Relaxed structures from a DFT study of interstitial Nb in Si (Fd-3m)

They can include metastable forms and reference structures, such as a clean host or a free molecule. Learned potentials proposed many of the starting structures, and made any amorphous part.

A periodic cell (NbSi216, charge +1, net moment 2 μB), relaxed in HSE06:
217
Lattice="16.3327 0 0 0 0 16.3327 0 -16.3327 0" pbc="T T T"
Si 6.143 -15.671 0.591
Si 3.366 -12.893 0.643
Si 8.913 -2.108 0.63
Si 0.669 -15.655 0.676
Si 11.574 -15.65 0.683
Si 8.854 -12.923 0.673
Si 14.291 -12.93 0.68
Si 0.678 -10.205 0.678
Si 6.128 -10.196 0.676
Si 11.571 -10.206 0.68
Si 3.402 -7.486 0.68
Si 8.849 -7.485 0.68
Si 14.295 -7.49 0.679
Si 0.678 -4.766 0.68
Si 6.122 -4.768 0.683
Si 11.582 -4.777 0.678
Si 3.395 -2.049 0.673
Si 14.29 -2.044 0.68
Si 7.546 -0.741 1.923
Si 10.205 -14.284 2.034
Si 15.649 -14.292 2.042
Si 4.712 -14.24 1.99
Si 7.505 -11.551 2.022
Si 12.931 -11.568 2.039
Si 4.764 -8.844 2.042
Si 10.214 -8.841 2.04
Si 15.653 -8.847 2.043
Si 2.04 -6.126 2.039
Si 7.486 -6.127 2.041
Si 12.938 -6.133 2.043
Si 4.757 -3.4 2.034
Si 15.647 -3.409 2.04
Si 2.023 -0.7 2.022
Si 12.932 -0.681 2.041
Si 2.03 -11.558 2.056
Si 10.234 -3.428 2.059
Si 3.313 -15.671 3.421
Si 8.872 -15.657 3.407
Si 14.291 -15.653 3.403
Nb 6.121 -15.648 3.398
Si 0.669 -12.925 3.405
Si 11.574 -12.933 3.4
Si 6.143 -12.841 3.421
Si 3.398 -10.197 3.405
Si 8.851 -10.198 3.4
Si 14.288 -10.206 3.403
Si 0.678 -7.483 3.403
Si 6.125 -7.486 3.403
Si 11.571 -7.484 3.403
Si 3.405 -4.768 3.4
Si 8.846 -4.771 3.406
Si 14.289 -4.766 3.403
Si 6.129 -2.067 3.408
Si 0.67 -2.046 3.4
Si 11.577 -2.041 3.406
Si 2.023 -14.272 4.783
Si 12.932 -14.291 4.763
Si 7.546 -14.172 4.824
Si 4.744 -11.551 4.783
Si 10.225 -11.553 4.751
Si 15.646 -11.564 4.767
Si 2.036 -8.84 4.767
Si 7.486 -8.845 4.764
Si 12.933 -8.843 4.764
Si 4.764 -6.127 4.763
Si 10.21 -6.127 4.767
Si 15.648 -6.127 4.764
Si 2.026 -3.42 4.751
Si 7.496 -3.404 4.774
Si 12.932 -3.405 4.767
Si 4.645 -0.741 4.824
Si 10.21 -0.691 4.774
Si 15.65 -0.681 4.764
Si 6.13 -15.657 6.15
Si 11.577 -15.656 6.124
Si 0.67 -15.65 6.129
Si 3.395 -12.923 6.132
Si 14.29 -12.93 6.127
Si 0.678 -10.206 6.125
Si 6.122 -10.198 6.129
Si 11.577 -10.202 6.129
Si 3.402 -7.485 6.127
Si 8.849 -7.488 6.126
Si 14.291 -7.486 6.128
Si 0.674 -4.772 6.129
Si 6.128 -4.772 6.124
Si 11.571 -4.766 6.126
Si 8.853 -2.048 6.131
Si 14.293 -2.044 6.126
Si 8.913 -12.88 6.191
Si 3.352 -2.108 6.191
Si 4.757 -14.284 7.483
Si 10.234 -14.309 7.511
Si 15.647 -14.29 7.492
Si 2.036 -11.564 7.491
Si 7.473 -11.553 7.503
Si 12.933 -11.569 7.488
Si 4.763 -8.841 7.492
Si 10.21 -8.846 7.487
Si 15.652 -8.847 7.488
Si 2.041 -6.128 7.488
Si 7.49 -6.127 7.488
Si 12.931 -6.126 7.487
Si 4.781 -3.429 7.511
Si 10.213 -3.408 7.491
Si 15.651 -3.404 7.487
Si 2.026 -0.668 7.503
Si 7.496 -0.691 7.487
Si 12.932 -0.684 7.488
Si 14.289 -15.653 8.849
Si 0.678 -12.929 8.849
Si 3.402 -10.206 8.849
Si 14.292 -10.208 8.849
Si 0.68 -7.487 8.849
Si 6.126 -7.484 8.849
Si 11.571 -7.486 8.848
Si 8.849 -4.766 8.848
Si 14.291 -4.766 8.848
Si 11.571 -2.044 8.848
Si 8.846 -15.656 8.854
Si 3.405 -15.65 8.851
Si 6.122 -12.933 8.851
Si 11.582 -12.928 8.86
Si 8.851 -10.202 8.855
Si 3.4 -4.777 8.86
Si 0.674 -2.046 8.855
Si 6.128 -2.041 8.854
Si 2.04 -14.289 10.209
Si 7.486 -14.291 10.21
Si 12.938 -14.293 10.215
Si 4.762 -11.568 10.209
Si 10.21 -11.569 10.21
Si 15.652 -11.569 10.21
Si 2.041 -8.847 10.21
Si 7.486 -8.843 10.21
Si 12.931 -8.847 10.209
Si 4.765 -6.133 10.215
Si 10.21 -6.126 10.209
Si 15.652 -6.126 10.209
Si 2.041 -3.405 10.21
Si 7.49 -3.405 10.21
Si 12.931 -3.404 10.209
Si 4.764 -0.681 10.21
Si 10.21 -0.684 10.21
Si 15.648 -0.681 10.21
Si 0.678 -15.653 11.566
Si 6.125 -15.653 11.569
Si 11.571 -15.653 11.567
Si 3.402 -12.93 11.569
Si 8.849 -12.93 11.568
Si 14.295 -12.929 11.573
Si 0.68 -10.208 11.57
Si 6.125 -10.206 11.566
Si 11.571 -10.208 11.57
Si 3.402 -7.49 11.573
Si 8.85 -7.486 11.569
Si 14.292 -7.487 11.57
Si 0.68 -4.766 11.57
Si 6.126 -4.766 11.567
Si 11.571 -4.766 11.569
Si 3.402 -2.044 11.568
Si 8.849 -2.044 11.571
Si 14.291 -2.045 11.569
Si 4.764 -14.292 12.927
Si 10.214 -14.29 12.924
Si 15.653 -14.293 12.93
Si 2.042 -11.569 12.929
Si 7.489 -11.564 12.923
Si 12.932 -11.569 12.93
Si 4.765 -8.847 12.93
Si 10.21 -8.847 12.93
Si 15.653 -8.847 12.93
Si 2.041 -6.127 12.93
Si 7.486 -6.127 12.926
Si 12.931 -6.126 12.93
Si 4.763 -3.409 12.924
Si 10.21 -3.404 12.929
Si 15.652 -3.405 12.93
Si 2.036 -0.684 12.923
Si 7.486 -0.681 12.928
Si 12.933 -0.681 12.926
Si 3.398 -15.655 14.279
Si 14.288 -15.653 14.289
Si 8.851 -15.65 14.281
Si 0.678 -12.928 14.288
Si 6.128 -12.925 14.279
Si 11.571 -12.929 14.289
Si 3.401 -10.205 14.288
Si 8.848 -10.206 14.289
Si 14.292 -10.208 14.291
Si 0.68 -7.487 14.291
Si 6.125 -7.483 14.289
Si 11.571 -7.487 14.29
Si 3.402 -4.766 14.289
Si 8.851 -4.772 14.284
Si 14.292 -4.766 14.29
Si 0.678 -2.042 14.289
Si 6.122 -2.046 14.281
Si 11.577 -2.046 14.284
Si 2.03 -14.305 15.641
Si 7.505 -14.271 15.633
Si 4.778 -11.558 15.641
Si 10.213 -11.564 15.647
Si 7.489 -8.84 15.647
Si 2.036 -3.408 15.647
Si 7.473 -3.42 15.636
Si 4.744 -0.7 15.633
Si 10.225 -0.668 15.636
Si 15.646 -0.684 15.647
Si 12.931 -14.289 15.65
Si 15.651 -11.569 15.652
Si 2.042 -8.846 15.652
Si 12.932 -8.847 15.651
Si 4.762 -6.126 15.65
Si 10.21 -6.128 15.652
Si 15.652 -6.127 15.651
Si 12.933 -3.405 15.652

A periodic cell (NbSi216, net moment 1 μB), relaxed in HSE06:
217
Lattice="16.3327 0 0 0 0 16.3327 0 -16.3327 0" pbc="T T T"
Si 3.373 -12.901 0.635
Si 8.913 -2.108 0.615
Si 0.672 -15.658 0.678
Si 6.149 -15.677 0.663
Si 11.571 -15.648 0.683
Si 8.849 -12.926 0.679
Si 14.293 -12.931 0.68
Si 0.682 -10.209 0.68
Si 6.13 -10.2 0.678
Si 11.569 -10.208 0.68
Si 3.403 -7.488 0.68
Si 8.848 -7.483 0.68
Si 14.296 -7.491 0.678
Si 0.68 -4.765 0.68
Si 6.12 -4.766 0.683
Si 11.581 -4.776 0.678
Si 3.398 -2.044 0.679
Si 14.288 -2.043 0.68
Si 7.579 -0.774 1.948
Si 10.2 -14.289 2.036
Si 15.652 -14.292 2.043
Si 4.689 -14.217 2.027
Si 7.499 -11.556 2.029
Si 12.931 -11.57 2.039
Si 4.764 -8.848 2.043
Si 10.212 -8.841 2.04
Si 15.654 -8.849 2.042
Si 2.042 -6.126 2.039
Si 7.486 -6.123 2.042
Si 12.938 -6.133 2.042
Si 4.761 -3.395 2.036
Si 15.646 -3.408 2.04
Si 2.028 -0.694 2.029
Si 12.928 -0.681 2.042
Si 2.038 -11.566 2.052
Si 10.23 -3.425 2.053
Si 3.318 -15.65 3.406
Si 8.864 -15.677 3.378
Si 14.29 -15.653 3.402
Nb 6.121 -15.649 3.406
Si 0.673 -12.926 3.409
Si 11.571 -12.934 3.396
Si 6.122 -12.846 3.405
Si 3.398 -10.201 3.409
Si 8.85 -10.2 3.397
Si 14.288 -10.206 3.402
Si 0.678 -7.483 3.402
Si 6.125 -7.485 3.402
Si 11.571 -7.484 3.403
Si 3.406 -4.766 3.396
Si 8.845 -4.766 3.408
Si 14.288 -4.766 3.403
Si 6.149 -2.059 3.378
Si 0.672 -2.045 3.397
Si 11.571 -2.04 3.408
Si 10.222 -11.557 4.748
Si 2.029 -3.417 4.748
Si 2.027 -14.274 4.781
Si 12.928 -14.293 4.763
Si 7.501 -14.217 4.839
Si 4.746 -11.555 4.781
Si 15.645 -11.564 4.765
Si 2.036 -8.841 4.765
Si 7.485 -8.848 4.764
Si 12.931 -8.843 4.762
Si 4.765 -6.124 4.763
Si 10.209 -6.126 4.764
Si 15.648 -6.127 4.762
Si 7.491 -3.395 4.767
Si 12.931 -3.404 4.764
Si 4.688 -0.696 4.839
Si 10.2 -0.686 4.767
Si 15.652 -0.68 4.764
Si 11.571 -15.66 6.121
Si 0.673 -15.647 6.129
Si 3.394 -12.921 6.134
Si 14.289 -12.931 6.124
Si 0.678 -10.205 6.125
Si 6.119 -10.201 6.129
Si 11.574 -10.204 6.124
Si 3.403 -7.484 6.124
Si 8.848 -7.488 6.124
Si 14.291 -7.486 6.125
Si 0.676 -4.77 6.124
Si 6.132 -4.766 6.121
Si 11.569 -4.764 6.126
Si 8.849 -2.044 6.13
Si 14.293 -2.043 6.124
Si 6.122 -15.65 6.209
Si 8.893 -12.901 6.155
Si 3.373 -2.089 6.155
Si 4.746 -14.274 7.5
Si 10.222 -14.307 7.499
Si 15.645 -14.291 7.492
Si 2.036 -11.564 7.492
Si 7.475 -11.566 7.49
Si 12.93 -11.57 7.485
Si 4.763 -8.841 7.492
Si 10.208 -8.848 7.485
Si 15.651 -8.846 7.486
Si 2.042 -6.126 7.485
Si 7.488 -6.126 7.486
Si 12.93 -6.125 7.485
Si 4.779 -3.417 7.499
Si 10.209 -3.404 7.488
Si 15.653 -3.403 7.485
Si 2.038 -0.67 7.49
Si 7.499 -0.694 7.5
Si 12.931 -0.684 7.486
Si 14.288 -15.654 8.85
Si 8.847 -10.209 8.846
Si 14.291 -10.208 8.847
Si 0.68 -7.486 8.847
Si 6.126 -7.483 8.85
Si 11.57 -7.487 8.846
Si 8.847 -4.765 8.848
Si 14.292 -4.765 8.846
Si 0.682 -2.043 8.846
Si 11.569 -2.043 8.848
Si 8.85 -15.658 8.856
Si 3.398 -15.647 8.855
Si 0.678 -12.93 8.85
Si 6.119 -12.926 8.855
Si 11.574 -12.931 8.852
Si 3.402 -10.205 8.85
Si 3.403 -4.77 8.852
Si 6.13 -2.045 8.856
Si 2.036 -14.291 10.215
Si 7.485 -14.292 10.208
Si 12.931 -14.293 10.212
Si 4.763 -11.564 10.215
Si 10.208 -11.571 10.207
Si 15.651 -11.569 10.209
Si 2.041 -8.846 10.209
Si 7.485 -8.849 10.206
Si 12.93 -8.848 10.208
Si 4.765 -6.127 10.212
Si 10.209 -6.126 10.207
Si 15.653 -6.125 10.208
Si 2.043 -3.403 10.207
Si 7.487 -3.408 10.214
Si 12.931 -3.404 10.207
Si 4.764 -0.68 10.208
Si 10.212 -0.683 10.214
Si 15.654 -0.681 10.206
Si 0.678 -15.654 11.572
Si 6.125 -15.653 11.57
Si 11.571 -15.653 11.572
Si 3.403 -12.931 11.571
Si 8.848 -12.931 11.568
Si 14.291 -12.93 11.57
Si 0.68 -10.208 11.569
Si 6.126 -10.206 11.572
Si 11.57 -10.209 11.568
Si 3.402 -7.486 11.57
Si 8.849 -7.491 11.564
Si 14.292 -7.487 11.568
Si 0.682 -4.765 11.568
Si 6.125 -4.766 11.572
Si 11.57 -4.766 11.567
Si 3.403 -2.043 11.568
Si 8.848 -2.043 11.572
Si 14.296 -2.044 11.564
Si 4.765 -14.293 12.932
Si 10.209 -14.291 12.93
Si 15.648 -14.293 12.929
Si 2.042 -11.57 12.93
Si 7.488 -11.57 12.929
Si 12.93 -11.57 12.93
Si 4.765 -8.843 12.929
Si 10.209 -8.849 12.929
Si 15.653 -8.848 12.93
Si 2.042 -6.125 12.93
Si 7.486 -6.133 12.922
Si 12.931 -6.126 12.929
Si 4.763 -3.404 12.93
Si 10.209 -3.405 12.928
Si 15.654 -3.404 12.929
Si 2.042 -0.684 12.929
Si 7.486 -0.681 12.932
Si 12.938 -0.681 12.922
Si 3.406 -15.66 14.289
Si 14.288 -15.653 14.289
Si 8.845 -15.648 14.289
Si 0.676 -12.931 14.286
Si 6.132 -12.934 14.289
Si 11.569 -12.93 14.291
Si 3.403 -10.204 14.286
Si 8.847 -10.208 14.291
Si 14.292 -10.209 14.291
Si 0.682 -7.487 14.291
Si 6.125 -7.484 14.289
Si 11.57 -7.488 14.29
Si 3.402 -4.764 14.291
Si 8.849 -4.776 14.279
Si 14.293 -4.766 14.29
Si 0.68 -2.043 14.291
Si 6.12 -2.04 14.289
Si 11.581 -2.045 14.279
Si 2.029 -14.307 15.638
Si 4.779 -11.557 15.638
Si 7.487 -8.841 15.648
Si 7.474 -3.425 15.631
Si 10.23 -0.67 15.631
Si 15.646 -0.683 15.648
Si 7.491 -14.289 15.66
Si 12.931 -14.291 15.651
Si 10.209 -11.568 15.652
Si 15.653 -11.571 15.652
Si 2.043 -8.848 15.652
Si 12.931 -8.849 15.652
Si 4.763 -6.126 15.651
Si 10.209 -6.127 15.651
Si 15.654 -6.126 15.652
Si 2.04 -3.404 15.652
Si 12.932 -3.405 15.651
Si 4.761 -0.686 15.66

A periodic cell (NbSi216, charge -1), relaxed in HSE06:
217
Lattice="16.3327 0 0 0 0 16.3327 0 -16.3327 0" pbc="T T T"
Si 6.129 -15.654 0.679
Si 0.679 -15.646 0.686
Si 11.514 -15.596 0.736
Si 3.407 -12.928 0.681
Si 8.839 -12.921 0.667
Si 14.297 -12.933 0.686
Si 0.683 -10.204 0.681
Si 6.123 -10.206 0.679
Si 11.571 -10.212 0.679
Si 3.405 -7.488 0.679
Si 8.846 -7.489 0.681
Si 14.29 -7.482 0.679
Si 0.69 -4.772 0.667
Si 6.122 -4.765 0.681
Si 11.564 -4.761 0.686
Si 14.348 -2.097 0.737
Si 3.399 -2.04 0.679
Si 8.85 -2.047 0.686
Si 4.767 -14.292 2.041
Si 15.655 -14.289 2.044
Si 2.042 -11.569 2.042
Si 7.484 -11.566 2.039
Si 12.94 -11.567 2.041
Si 4.764 -8.847 2.042
Si 10.21 -8.85 2.041
Si 15.652 -8.844 2.041
Si 2.045 -6.127 2.04
Si 7.486 -6.125 2.042
Si 12.922 -6.127 2.041
Si 4.761 -3.402 2.041
Si 10.206 -3.405 2.044
Si 2.044 -0.672 2.041
Si 7.484 -0.689 2.041
Si 10.177 -14.26 2.073
Si 15.684 -3.434 2.073
Si 12.931 -0.68 2.087
Si 3.407 -15.652 3.405
Si 8.839 -15.666 3.412
Si 14.297 -15.646 3.4
Si 0.681 -12.931 3.402
Si 6.127 -12.931 3.402
Si 11.583 -12.921 3.411
Si 3.403 -10.208 3.402
Si 8.849 -10.209 3.401
Si 14.292 -10.204 3.405
Si 0.68 -7.485 3.402
Si 6.126 -7.485 3.402
Si 11.569 -7.489 3.405
Si 3.402 -4.762 3.402
Si 8.848 -4.763 3.402
Si 14.278 -4.772 3.412
Si 0.69 -2.028 3.411
Si 6.122 -2.042 3.405
Si 11.564 -2.047 3.4
Si 2.042 -14.291 4.764
Si 7.484 -14.293 4.767
Si 12.939 -14.292 4.766
Si 4.765 -11.57 4.763
Si 10.211 -11.566 4.766
Si 15.653 -11.569 4.764
Si 2.042 -8.846 4.763
Si 7.487 -8.847 4.763
Si 12.931 -8.847 4.766
Si 4.764 -6.124 4.763
Si 10.209 -6.125 4.764
Si 15.651 -6.127 4.767
Si 2.045 -3.4 4.766
Si 7.486 -3.403 4.764
Si 12.922 -3.402 4.766
Si 4.764 -0.68 4.766
Si 10.209 -0.689 4.766
Si 15.652 -0.672 4.766
Si 0.683 -15.652 6.128
Si 6.123 -15.653 6.127
Si 11.571 -15.654 6.121
Si 3.403 -12.931 6.125
Si 8.849 -12.931 6.124
Si 14.292 -12.928 6.128
Si 0.68 -10.208 6.125
Si 6.126 -10.208 6.124
Si 11.571 -10.206 6.127
Si 3.403 -7.485 6.124
Si 8.848 -7.485 6.125
Si 14.291 -7.488 6.127
Si 0.68 -4.762 6.124
Si 6.126 -4.763 6.125
Si 11.569 -4.765 6.128
Si 3.405 -2.04 6.127
Si 8.846 -2.042 6.128
Si 14.29 -2.04 6.121
Si 4.764 -14.291 7.486
Si 10.21 -14.292 7.483
Si 15.652 -14.292 7.489
Si 2.042 -11.57 7.486
Si 7.487 -11.57 7.486
Si 12.931 -11.567 7.486
Si 4.764 -8.847 7.486
Si 10.208 -8.847 7.486
Si 15.653 -8.847 7.486
Si 2.042 -6.124 7.486
Si 7.487 -6.124 7.486
Si 12.931 -6.127 7.486
Si 4.764 -3.403 7.486
Si 10.21 -3.402 7.489
Si 15.652 -3.402 7.483
Si 2.044 -0.68 7.486
Si 7.484 -0.68 7.486
Si 12.931 -0.68 7.486
Si 3.405 -15.653 8.845
Si 8.846 -15.652 8.843
Si 0.68 -12.931 8.848
Si 6.126 -12.931 8.847
Si 11.569 -12.928 8.843
Si 3.403 -10.208 8.848
Si 8.848 -10.208 8.847
Si 14.291 -10.206 8.845
Si 0.68 -7.485 8.847
Si 6.126 -7.485 8.848
Si 11.571 -7.488 8.845
Si 3.403 -4.763 8.847
Si 8.849 -4.762 8.848
Si 14.292 -4.765 8.843
Si 0.683 -2.042 8.843
Si 6.123 -2.04 8.845
Si 14.29 -15.654 8.851
Si 11.571 -2.04 8.851
Si 2.045 -14.293 10.205
Si 7.486 -14.291 10.208
Si 12.922 -14.292 10.206
Si 4.764 -11.57 10.209
Si 10.209 -11.569 10.208
Si 15.651 -11.566 10.205
Si 2.042 -8.847 10.209
Si 7.487 -8.847 10.209
Si 12.931 -8.847 10.206
Si 4.765 -6.124 10.209
Si 10.211 -6.127 10.205
Si 15.653 -6.125 10.208
Si 2.042 -3.403 10.208
Si 7.484 -3.4 10.205
Si 12.939 -3.402 10.206
Si 4.764 -0.68 10.206
Si 10.209 -0.672 10.206
Si 15.652 -0.689 10.206
Si 0.69 -15.666 11.561
Si 6.122 -15.652 11.567
Si 11.564 -15.647 11.572
Si 3.402 -12.931 11.57
Si 8.848 -12.931 11.57
Si 14.278 -12.921 11.56
Si 0.68 -10.209 11.57
Si 6.126 -10.208 11.57
Si 11.569 -10.204 11.567
Si 3.403 -7.485 11.57
Si 8.849 -7.485 11.57
Si 14.292 -7.489 11.567
Si 0.681 -4.763 11.57
Si 6.127 -4.762 11.57
Si 11.583 -4.772 11.56
Si 3.407 -2.042 11.567
Si 8.839 -2.028 11.56
Si 14.297 -2.047 11.572
Si 4.761 -14.292 12.931
Si 10.207 -14.289 12.928
Si 15.684 -14.26 12.899
Si 2.045 -11.566 12.932
Si 7.486 -11.569 12.93
Si 12.922 -11.567 12.931
Si 4.764 -8.847 12.93
Si 10.21 -8.844 12.931
Si 15.652 -8.85 12.931
Si 2.042 -6.125 12.93
Si 7.484 -6.127 12.932
Si 12.94 -6.127 12.931
Si 4.767 -3.402 12.931
Si 10.177 -3.433 12.899
Si 15.655 -3.405 12.928
Si 2.044 -0.689 12.931
Si 7.485 -0.672 12.931
Si 12.931 -0.68 12.885
Si 14.348 -15.596 14.235
Si 11.514 -2.097 14.235
Si 3.399 -15.654 14.293
Si 8.85 -15.646 14.286
Si 0.69 -12.921 14.305
Si 6.122 -12.928 14.291
Si 11.564 -12.933 14.286
Si 3.405 -10.206 14.292
Si 8.846 -10.204 14.291
Si 14.29 -10.212 14.293
Si 0.683 -7.489 14.291
Si 6.123 -7.488 14.292
Si 11.571 -7.482 14.293
Si 3.407 -4.765 14.291
Si 8.839 -4.772 14.305
Si 14.297 -4.761 14.286
Si 0.678 -2.047 14.286
Si 6.129 -2.04 14.293
Si 7.484 -14.292 15.643
Si 10.209 -11.567 15.643
Si 15.652 -6.127 15.643
Si 2.044 -3.402 15.643
Si 2.044 -14.292 15.661
Si 12.931 -14.245 15.652
Si 4.764 -11.567 15.652
Si 15.652 -11.567 15.661
Si 2.044 -8.847 15.652
Si 7.484 -8.847 15.652
Si 12.931 -8.847 15.652
Si 4.764 -6.127 15.652
Si 10.21 -6.127 15.661
Si 7.485 -3.402 15.661
Si 12.931 -3.448 15.652
Si 4.764 -0.68 15.652
Si 10.163 -0.68 15.652
Nb 12.931 -0.68 15.652
Si 15.698 -0.68 15.652
